Relaxed surfaces of Te2O5 (P21)

Miller indices refer to the conventional cell with roughly a = 5.4 Å, b = 4.8 Å, c = 8.0 Å, beta = 104.8°. A slab's termination, or an adsorbate's site, needn't be the most stable one. Unless it was free, the lattice is the bulk crystal's, which may come from another functional.

A (001) slab (10 O and 4 Te atoms), relaxed in r2SCAN:
14
Lattice="4.7295 0 0 0 5.4107 0 0 0 21.8776" pbc="T T F"
O 2.355 0.41 7.151
Te 0.83 5.329 7.931
O 0.785 1.359 9.241
O 1.425 4.013 9.238
O 3.477 2.711 10.239
O 3.493 5.395 10.214
Te 4.65 1.362 10.947
Te 2.285 4.048 10.931
O 1.112 2.7 11.638
O 1.128 0.016 11.664
O 3.79 1.398 12.64
O 3.15 4.052 12.637
Te 3.195 0.082 13.947
O 4.72 5 14.726

A (001) slab with OH added as an adsorbate (1 H, 21 O and 8 Te atoms), relaxed in r2SCAN with the first 16 atoms held:
30
Lattice="4.7295 5.4107 0 -4.7295 5.4107 0 0 0 21.8776" pbc="T T F"
O -2.375 5.821 5.901
O 2.355 5.821 5.901
Te -3.899 5.329 6.681
Te 0.83 5.329 6.681
O 0.785 1.359 7.991
O -3.305 4.013 7.988
O 1.425 4.013 7.988
O 0.785 6.769 7.991
O -1.253 2.711 8.989
O -1.237 5.395 8.964
O 3.493 5.395 8.964
O -1.253 8.121 8.989
Te -0.08 1.362 9.697
Te -2.445 4.048 9.681
Te 2.285 4.048 9.681
Te -0.08 6.773 9.697
O 1.092 2.716 10.439
O 1.152 5.425 10.436
O -3.566 5.487 10.437
O 1.09 8.131 10.402
O -0.997 6.745 11.431
O -0.912 1.334 11.486
O 3.228 4.01 11.47
O -1.677 4.117 11.456
H 1.539 2.377 12.212
Te -2.118 5.648 12.589
Te 3.773 5.305 12.725
O -3.925 4.712 12.985
O -3.128 7.241 13.021
O -1.23 5.262 14.065

A (001) slab (20 O and 8 Te atoms), relaxed in r2SCAN with the first 16 atoms held:
28
Lattice="4.7295 5.4107 0 -4.7295 5.4107 0 0 0 21.8776" pbc="T T F"
O -2.375 5.821 5.901
O 2.355 5.821 5.901
Te -3.899 5.329 6.681
Te 0.83 5.329 6.681
O 0.785 1.359 7.991
O -3.305 4.013 7.988
O 1.425 4.013 7.988
O 0.785 6.769 7.991
O -1.253 2.711 8.989
O -1.237 5.395 8.964
O 3.493 5.395 8.964
O -1.253 8.121 8.989
Te -0.08 1.362 9.697
Te -2.445 4.048 9.681
Te 2.285 4.048 9.681
Te -0.08 6.773 9.697
O 1.113 2.698 10.388
O -3.601 5.427 10.413
O 1.128 5.427 10.413
O 1.112 8.11 10.388
O -0.938 1.399 11.39
O -1.582 4.054 11.388
O 3.146 4.054 11.388
O -0.938 6.811 11.39
Te -1.543 5.498 12.694
Te 3.18 5.498 12.696
O -0.022 5.007 13.482
O -0.031 10.414 13.486

A (001) slab (20 O and 8 Te atoms), relaxed in HSE06+D4 with the first 16 atoms held:
28
Lattice="4.7295 5.4107 0 -4.7295 5.4107 0 0 0 21.8776" pbc="T T F"
O -2.375 5.821 5.901
O 2.355 5.821 5.901
Te -3.899 5.329 6.681
Te 0.83 5.329 6.681
O 0.785 1.359 7.991
O -3.305 4.013 7.988
O 1.425 4.013 7.988
O 0.785 6.769 7.991
O -1.253 2.711 8.989
O -1.237 5.395 8.964
O 3.493 5.395 8.964
O -1.253 8.121 8.989
Te -0.08 1.362 9.697
Te -2.445 4.048 9.681
Te 2.285 4.048 9.681
Te -0.08 6.773 9.697
O 1.112 2.699 10.37
O -3.6 5.428 10.389
O 1.129 5.428 10.389
O 1.112 8.11 10.37
O -0.938 1.392 11.374
O -1.594 4.061 11.374
O 3.136 4.061 11.374
O -0.938 6.802 11.374
Te -1.542 5.498 12.668
Te 3.187 5.498 12.668
O -0.028 5.021 13.452
O -0.028 10.432 13.452

A (001) slab with OH added as an adsorbate (1 H, 21 O and 8 Te atoms), relaxed in HSE06+D4 with the first 16 atoms held:
30
Lattice="4.7295 5.4107 0 -4.7295 5.4107 0 0 0 21.8776" pbc="T T F"
O -2.375 5.821 5.901
O 2.355 5.821 5.901
Te -3.899 5.329 6.681
Te 0.83 5.329 6.681
O 0.785 1.359 7.991
O -3.305 4.013 7.988
O 1.425 4.013 7.988
O 0.785 6.769 7.991
O -1.253 2.711 8.989
O -1.237 5.395 8.964
O 3.493 5.395 8.964
O -1.253 8.121 8.989
Te -0.08 1.362 9.697
Te -2.445 4.048 9.681
Te 2.285 4.048 9.681
Te -0.08 6.773 9.697
O 1.091 2.71 10.417
O 1.135 5.445 10.403
O -3.554 5.471 10.396
O 1.084 8.143 10.384
O -1.649 4.123 11.421
O -1.017 6.743 11.395
O -0.881 1.292 11.494
O 3.206 4.022 11.494
H 1.552 2.357 12.177
Te -2.099 5.634 12.543
Te 3.826 5.275 12.73
O -3.85 4.702 12.916
O -3.098 7.208 12.97
O -1.164 5.274 13.987

A (001) slab with OH added as an adsorbate (1 H, 21 O and 8 Te atoms, net moment 1 μB), relaxed in HSE06+D4 with the first 16 atoms held:
30
Lattice="4.7295 5.4107 0 -4.7295 5.4107 0 0 0 21.8776" pbc="T T F"
O -2.375 5.821 5.901
O 2.355 5.821 5.901
Te -3.899 5.329 6.681
Te 0.83 5.329 6.681
O 0.785 1.359 7.991
O -3.305 4.013 7.988
O 1.425 4.013 7.988
O 0.785 6.769 7.991
O -1.253 2.711 8.989
O -1.237 5.395 8.964
O 3.493 5.395 8.964
O -1.253 8.121 8.989
Te -0.08 1.362 9.697
Te -2.445 4.048 9.681
Te 2.285 4.048 9.681
Te -0.08 6.773 9.697
O 1.05 2.683 10.42
O -3.556 5.466 10.399
O 1.091 5.482 10.428
O 1.08 8.156 10.383
O -1.636 4.13 11.405
O -1.067 6.785 11.371
O -0.899 1.289 11.452
O 3.2 4.04 11.69
H 1.644 2.408 12.23
Te -2.082 5.635 12.526
Te 3.893 5.344 12.778
O -3.786 4.698 12.926
O -3.129 7.169 12.953
O -1.098 5.291 13.939
